Relaxed surfaces of InPGe2 (Pmn21)

Miller indices refer to the conventional cell with roughly a = 4.1 Å, b = 8.2 Å, c = 5.8 Å. A slab's termination, or an adsorbate's site, needn't be the most stable one. Unless it was free, the lattice is the bulk crystal's, which may come from another functional.

A (010) slab (8 Ge, 4 In and 4 P atoms), relaxed in r2SCAN+rVV10:
16
Lattice="4.0587 0 0 0 5.7986 0 0 0 28.4944" pbc="T T F"
P 0 1.164 6.951
In 2.029 2.563 7.524
Ge 0 0.195 9.102
Ge 2.029 4.583 9.196
Ge 0 1.649 11.104
Ge 2.029 3.064 11.149
In 0 5.788 13.143
P 2.029 4.244 13.173
P 0 1.345 15.321
In 2.029 2.889 15.351
Ge 0 0.164 17.346
Ge 2.029 4.548 17.391
Ge 0 1.684 19.299
Ge 2.029 3.094 19.392
In 0 5.462 20.97
P 2.029 4.063 21.543

A (100) slab (12 Ge, 6 In and 6 P atoms), relaxed in r2SCAN+rVV10:
24
Lattice="5.7986 0 0 0 8.1635 0 0 0 24.4868" pbc="T T F"
Ge 4.731 3.212 6.847
P 4.188 7.031 6.952
In 3.168 1.148 7.559
Ge 3.292 5.058 7.636
In 5.633 7.065 9.091
P 1.184 1.077 9.168
Ge 5.771 3.094 9.151
Ge 1.475 5.032 9.25
Ge 4.403 3.093 11.205
P 4.1 7.083 11.176
In 2.702 1.07 11.257
Ge 2.924 5.059 11.262
Ge 0.024 3.104 13.225
In 5.601 7.093 13.23
P 1.201 1.081 13.311
Ge 1.503 5.071 13.281
Ge 4.374 3.131 15.237
Ge 2.872 5.07 15.335
P 4.083 7.086 15.319
In 2.734 1.099 15.396
Ge 0.393 3.105 16.851
In 0.269 7.016 16.927
P 1.288 1.132 17.535
Ge 1.831 4.952 17.64

A (101) slab (16 Ge, 8 In and 8 P atoms), relaxed in r2SCAN+rVV10 with the first 16 atoms held:
32
Lattice="7.0779 0 0 0 8.1635 0 0 0 25.2743" pbc="T T F"
In 1.156 1.086 10.495
In 4.695 7.077 10.495
Ge 4.836 3.112 10.593
Ge 1.297 5.052 10.593
P 5.805 1.088 11.272
P 2.266 7.075 11.272
Ge 2.526 3.114 11.454
Ge 6.065 5.049 11.454
In 5.907 1.086 13.82
In 2.368 7.077 13.82
Ge 2.508 3.112 13.919
Ge 6.047 5.052 13.919
P 3.478 1.088 14.597
P 7.017 7.075 14.597
Ge 0.199 3.114 14.779
Ge 3.738 5.049 14.779
Ge 0.047 3.101 6.938
Ge 3.586 5.063 6.938
In 3.559 1.165 7.673
In 0.02 6.999 7.673
P 1.037 1.134 7.905
P 4.576 7.029 7.905
Ge 4.94 3.327 8.112
Ge 1.401 4.836 8.112
In 3.395 0.874 17.191
In 6.934 7.29 17.191
Ge 0.226 2.966 17.302
Ge 3.765 5.198 17.302
Ge 4.875 3.074 17.604
Ge 1.336 5.09 17.604
P 1.105 1.074 18.267
P 4.644 7.09 18.267

A (122) slab (24 Ge, 12 In and 12 P atoms), relaxed in r2SCAN+rVV10 with the first 16 atoms held:
48
Lattice="9.9758 0 0 -3.3705 9.429 0 0 0 24.8363" pbc="T T F"
P 0.748 0.418 11.323
In 3.263 7.335 11.322
P 0.715 7.372 11.255
In 3.297 0.378 11.388
Ge 7.572 2.633 11.539
Ge 0.06 2.652 11.501
Ge 4.235 4.899 11.486
Ge 6.7 4.922 11.451
P 7.388 6.192 13.298
In -0.039 6.155 13.365
In 6.6 8.626 13.431
P 4.051 8.666 13.365
Ge 6.733 1.471 13.544
Ge 0.933 3.718 13.528
Ge 3.397 3.741 13.494
Ge 4.269 1.452 13.581
P 0.618 0.197 6.916
Ge 0.713 6.961 7.037
P 7.275 2.721 7.059
Ge 4.058 4.79 7.211
In -0.334 9.353 7.583
In -0.232 2.425 7.68
Ge 6.449 4.668 7.877
Ge 3.025 6.958 7.859
P 4.029 8.564 9.166
In 6.603 8.567 9.167
P 4.041 1.58 9.263
In 6.577 1.575 9.306
Ge 3.372 3.815 9.445
Ge 0.083 6.143 9.351
Ge 0.914 3.855 9.529
Ge 7.584 6.126 9.451
P 4.06 5.006 15.376
P 0.772 7.508 15.398
In 6.605 4.969 15.452
In 3.326 7.473 15.531
Ge 1.04 0.326 15.595
Ge 3.5 0.329 15.645
Ge 7.635 2.539 15.585
Ge 0.123 2.603 15.589
In -0.284 5.908 17.032
Ge 6.461 8.268 17.076
Ge 6.615 0.992 17.159
In 3.182 3.363 17.153
P 0.673 3.653 17.621
P 7.269 6.209 17.646
Ge 4.262 1.043 17.937
Ge 4.175 8.318 17.977
